Relaxed point defects in CH (P-3m1)

Each is one defect in a periodic cell, named by the atoms that it adds and removes. Nearby atoms may have rearranged, and its site needn't be the most stable one. Unless it was free, the lattice is the bulk crystal's, which may come from another functional.

B in place of one C atom (BC59H60, charge -1), relaxed in r2SCAN+rVV10:
120
Lattice="-1.2623 -2.1864 -9.2393 0 8.7456 -4.6197 7.5739 -4.3728 -4.6197" pbc="T T T"
H 6.31 -3.59 -15.207
H 5.036 -1.438 -15.203
H 3.786 0.739 -15.196
H 6.309 0.747 -15.198
H 2.533 2.911 -15.196
H 5.066 2.926 -15.194
H 1.274 5.08 -15.203
C 6.311 -3.6 -14.095
C 5.039 -1.442 -14.095
C 3.784 0.736 -14.089
C 6.308 0.738 -14.091
C 2.529 2.911 -14.089
C 5.053 2.918 -14.088
C 1.272 5.084 -14.095
B 6.312 -5.1 -13.586
C 5.049 -2.894 -13.641
C 3.784 -0.717 -13.631
C 6.31 -0.72 -13.639
C 2.526 1.459 -13.628
C 5.048 1.463 -13.629
C 1.27 3.636 -13.631
C 3.792 3.642 -13.628
C 0.018 5.82 -13.642
H 5.047 -2.896 -12.533
H 3.784 -0.719 -12.524
H 6.31 -0.725 -12.531
H 2.525 1.458 -12.521
H 5.048 1.46 -12.521
H 1.268 3.637 -12.524
H 3.789 3.645 -12.521
H 6.313 3.648 -12.512
H 0.015 5.818 -12.534
H 6.313 -5.099 -12.338
H 3.803 -3.651 -10.577
H 6.317 -3.658 -10.572
H 0.045 -1.485 -10.587
H 2.549 -1.461 -10.584
H 5.061 -1.464 -10.575
H 1.259 0.726 -10.584
H 3.789 0.717 -10.578
H 6.311 0.722 -10.576
H 0.009 2.936 -10.584
H 2.517 2.917 -10.58
H 5.04 2.895 -10.582
H 1.255 5.115 -10.577
H 3.764 5.107 -10.581
C 3.794 -3.647 -9.471
C 6.316 -3.644 -9.467
C 0.037 -1.48 -9.476
C 2.544 -1.461 -9.476
C 5.059 -1.461 -9.468
C 1.26 0.726 -9.476
C 3.787 0.72 -9.47
C 6.313 0.724 -9.469
C 0.007 2.932 -9.477
C 2.52 2.915 -9.473
C 5.041 2.899 -9.475
C 1.257 5.112 -9.47
C 3.769 5.106 -9.474
C -0.001 7.293 -9.468
C 6.313 -5.099 -9
C 2.531 -2.92 -9.018
C 5.054 -2.918 -9.006
C 1.281 -0.742 -9.023
C 3.797 -0.737 -9.01
C 6.317 -0.732 -9.006
C 5.043 1.448 -9.012
C -0.002 1.479 -9.024
C 2.52 1.454 -9.017
C 3.78 3.642 -9.018
C 6.293 3.632 -9.02
C 1.261 3.656 -9.013
C -0.005 5.836 -9.008
C 2.514 5.834 -9.01
H 2.527 -2.919 -7.911
H 5.053 -2.918 -7.899
H 1.28 -0.738 -7.915
H 3.795 -0.737 -7.903
H 6.32 -0.733 -7.9
H 5.043 1.449 -7.905
H 0.001 1.476 -7.916
H 2.518 1.454 -7.91
H 3.783 3.642 -7.911
H 6.297 3.63 -7.912
H 1.262 3.654 -7.906
H -0.006 5.834 -7.901
H 2.515 5.836 -7.903
H 6.265 -3.671 -5.965
H 2.517 -1.453 -5.957
H 5.05 -1.457 -5.962
H -0.014 -1.445 -5.954
H 1.257 0.729 -5.955
H 3.786 0.736 -5.958
H 0.003 2.909 -5.954
H 2.526 2.916 -5.955
H 1.267 5.097 -5.957
H 0 7.288 -5.963
C 6.273 -3.666 -4.853
C 5.05 -1.456 -4.854
C 3.786 0.733 -4.851
C 0.001 7.288 -4.855
C 2.522 -1.453 -4.85
C 1.262 0.731 -4.848
C 0.004 2.912 -4.847
C 2.526 2.915 -4.848
C 1.265 5.098 -4.85
C 5.031 -2.924 -4.4
C 1.261 -0.725 -4.386
C 3.788 -0.727 -4.395
C 0.002 1.457 -4.382
C 2.525 1.459 -4.388
C 1.264 3.643 -4.388
C 0.001 5.831 -4.395
H 5.03 -2.92 -3.292
H 1.263 -0.721 -3.28
H 3.789 -0.726 -3.288
H 0.004 1.458 -3.276
H 2.522 1.457 -3.282
H 1.262 3.642 -3.282
H 0.001 5.833 -3.288

B in place of one C atom (BC59H60, charge +1), relaxed in r2SCAN+rVV10:
120
Lattice="-1.2623 -2.1864 -9.2393 0 8.7456 -4.6197 7.5739 -4.3728 -4.6197" pbc="T T T"
H 6.328 -3.319 -15.333
H 5.037 -1.403 -15.211
H 3.787 0.727 -15.214
H 6.317 0.726 -15.197
H 2.522 2.914 -15.227
H 5.051 2.909 -15.227
H 1.224 5.155 -15.143
C 6.318 -3.531 -14.244
B 6.189 -5.031 -14.128
C 5.035 -1.428 -14.103
C 3.783 0.737 -14.106
C 6.311 0.735 -14.088
C 2.528 2.913 -14.119
C 5.051 2.915 -14.117
C 1.276 5.092 -14.039
C 5.027 -2.894 -13.697
C 2.524 1.461 -13.653
C 3.791 3.641 -13.658
C 3.778 -0.713 -13.635
C 6.305 -0.718 -13.622
C 5.045 1.463 -13.645
C 1.272 3.622 -13.637
C 0.022 5.743 -13.464
H 5.058 -2.946 -12.592
H 3.79 3.634 -12.551
H 6.3 3.651 -12.551
H 3.773 -0.711 -12.528
H 6.29 -0.717 -12.516
H 2.521 1.468 -12.545
H 5.038 1.475 -12.538
H 1.283 3.591 -12.53
H 0.034 5.578 -12.373
H 3.758 -3.631 -10.595
H 6.312 -3.649 -10.614
H 5.038 -1.45 -10.611
H 3.768 0.735 -10.563
H 6.301 0.747 -10.596
H 0.034 2.941 -10.552
H 2.501 2.91 -10.553
H 5.03 2.882 -10.578
H 1.264 5.089 -10.55
H 3.722 5.091 -10.583
H 2.455 -1.445 -10.514
H 1.281 0.631 -10.5
H -0.236 -1.319 -10.146
C 3.789 -3.646 -9.488
C 6.312 -3.646 -9.505
C 5.054 -1.459 -9.504
C 3.784 0.726 -9.456
C 6.308 0.729 -9.489
C 5.037 2.895 -9.471
C 3.754 5.101 -9.476
C -0.001 7.288 -9.477
C 2.536 -1.468 -9.411
C 1.268 0.717 -9.396
C 0.012 2.936 -9.445
C 2.517 2.916 -9.445
C 1.257 5.106 -9.442
C 6.308 -5.098 -9.039
C 2.544 -2.93 -8.972
C 5.054 -2.917 -9.045
C 0.073 -1.504 -9.041
C 3.809 -0.734 -9.005
C 6.314 -0.733 -9.046
C 5.049 1.448 -9.003
C -0.007 1.473 -9.013
C 2.532 1.464 -8.972
C 3.782 3.643 -9.003
C 6.296 3.639 -9.04
C 1.263 3.654 -8.97
C -0.007 5.837 -9.002
C 2.513 5.84 -8.993
C 1.343 -0.713 -8.829
H -0.697 -1.063 -8.299
H 2.58 -2.957 -7.867
H 5.06 -2.913 -7.938
H 3.846 -0.74 -7.898
H 6.313 -0.738 -7.938
H -0.103 1.445 -7.911
H 5.062 1.441 -7.897
H 2.554 1.478 -7.865
H 1.268 3.657 -7.864
H 3.795 3.652 -7.897
H 6.275 3.728 -7.937
H -0.019 5.85 -7.895
H 2.525 5.848 -7.886
H 1.489 -0.655 -7.737
H 6.037 -3.804 -6.11
H 0.007 -1.471 -5.969
H 2.515 -1.474 -5.961
H 5.008 -1.431 -6.022
H 1.27 0.729 -5.978
H 3.788 0.744 -5.972
H 0.006 2.918 -5.993
H 2.527 2.912 -5.981
H 1.259 5.113 -5.974
H 0.1 7.329 -5.912
C 6.216 -3.703 -5.019
C 2.516 -1.455 -4.853
C 5.03 -1.444 -4.916
C 1.262 0.73 -4.87
C 3.783 0.738 -4.865
C 0.002 2.917 -4.886
C 2.525 2.917 -4.874
C 1.262 5.1 -4.867
C 0.013 7.287 -4.809
C 5.022 -2.906 -4.462
C 1.257 -0.722 -4.402
C 3.782 -0.722 -4.414
C -0.002 1.459 -4.427
C 2.521 1.462 -4.409
C 1.262 3.641 -4.419
C -0.004 5.815 -4.392
H 5.092 -2.91 -3.357
H 1.254 -0.715 -3.293
H 3.809 -0.732 -3.306
H -0.011 1.463 -3.317
H 2.518 1.465 -3.3
H 1.26 3.638 -3.31
H -0.011 5.787 -3.286

B in place of one C atom (BC59H60, atomic moments summing to 0.8 μB), loosely relaxed in r2SCAN+rVV10:
120
Lattice="-1.2623 -2.1864 -9.2393 0 8.7456 -4.6197 7.5739 -4.3728 -4.6197" pbc="T T T"
H 6.288 -3.615 -15.197
H 5.033 -1.437 -15.204
H 3.785 0.737 -15.201
H 6.312 0.74 -15.204
H 2.53 2.907 -15.199
H 5.066 2.925 -15.196
H 1.272 5.078 -15.203
C 6.276 -3.606 -14.091
C 5.033 -1.433 -14.097
C 3.788 0.735 -14.093
C 6.309 0.733 -14.098
C 2.529 2.907 -14.091
C 5.052 2.918 -14.091
C 1.274 5.079 -14.097
C 5.042 -2.881 -13.633
C 3.78 -0.714 -13.632
C 6.31 -0.72 -13.637
C 2.53 1.456 -13.63
C 5.051 1.464 -13.632
C 1.273 3.633 -13.632
C 3.79 3.642 -13.632
C 0.029 5.806 -13.629
B 6.377 -5.071 -13.512
H 5.035 -2.879 -12.526
H 3.782 -0.716 -12.525
H 6.308 -0.722 -12.53
H 2.528 1.457 -12.523
H 5.051 1.457 -12.524
H 1.272 3.632 -12.524
H 3.787 3.643 -12.524
H 6.313 3.642 -12.515
H 0.028 5.799 -12.522
H 6.316 -5.101 -12.29
H 6.317 -3.659 -10.573
H 3.801 -3.65 -10.583
H 0.017 -1.494 -10.575
H 2.527 -1.458 -10.58
H 5.054 -1.463 -10.578
H 1.246 0.716 -10.576
H 3.786 0.723 -10.581
H 6.312 0.722 -10.578
H 0.001 2.915 -10.584
H 2.518 2.913 -10.585
H 5.049 2.906 -10.587
H 1.259 5.104 -10.582
H 3.776 5.104 -10.588
C 3.797 -3.648 -9.476
C 6.317 -3.647 -9.468
C 0.017 -1.506 -9.468
C 2.532 -1.467 -9.474
C 5.052 -1.464 -9.471
C 1.25 0.719 -9.47
C 3.782 0.725 -9.475
C 6.312 0.722 -9.471
C -0.004 2.922 -9.478
C 2.519 2.912 -9.479
C 5.039 2.907 -9.482
C 1.257 5.102 -9.475
C 3.774 5.099 -9.483
C 0.001 7.291 -9.469
C 6.312 -5.103 -9.003
C 2.535 -2.927 -9.016
C 5.055 -2.92 -9.009
C 1.276 -0.738 -9.001
C 3.795 -0.731 -9.009
C 6.312 -0.733 -9.008
C 0.002 1.469 -9.003
C 2.522 1.456 -9.011
C 5.052 1.454 -9.01
C 1.265 3.647 -9.01
C 3.788 3.645 -9.015
C 6.326 3.643 -9.01
C -0.002 5.834 -9.012
C 2.524 5.833 -9.01
H 2.531 -2.924 -7.909
H 5.049 -2.918 -7.902
H 1.281 -0.739 -7.896
H 3.792 -0.731 -7.903
H 6.313 -0.733 -7.901
H 0.001 1.475 -7.898
H 2.523 1.457 -7.905
H 5.049 1.458 -7.904
H 1.263 3.647 -7.904
H 3.789 3.644 -7.909
H 6.31 3.649 -7.906
H -0.001 5.829 -7.904
H 2.526 5.831 -7.904
H 6.301 -3.653 -5.988
H 2.519 -1.456 -5.96
H -0.011 -1.447 -5.955
H 5.048 -1.449 -5.963
H 1.259 0.729 -5.956
H 3.782 0.737 -5.958
H 0.001 2.911 -5.956
H 2.525 2.915 -5.955
H 1.266 5.093 -5.956
H 0.007 7.283 -5.96
C 6.239 -3.684 -4.889
C 2.523 -1.457 -4.853
C 5.042 -1.448 -4.857
C 3.782 0.737 -4.85
C 0.009 7.278 -4.853
C 1.261 0.728 -4.848
C -0.001 2.913 -4.849
C 2.527 2.917 -4.847
C 1.268 5.094 -4.848
C 5.055 -2.905 -4.392
C 1.263 -0.728 -4.39
C 3.783 -0.722 -4.394
C 0.001 1.457 -4.387
C 2.52 1.46 -4.389
C 1.261 3.637 -4.389
C 0.002 5.824 -4.391
H 5.053 -2.919 -3.288
H 1.264 -0.727 -3.283
H 3.785 -0.726 -3.288
H 0.004 1.458 -3.28
H 2.52 1.457 -3.282
H 1.26 3.639 -3.282
H 0.002 5.825 -3.285
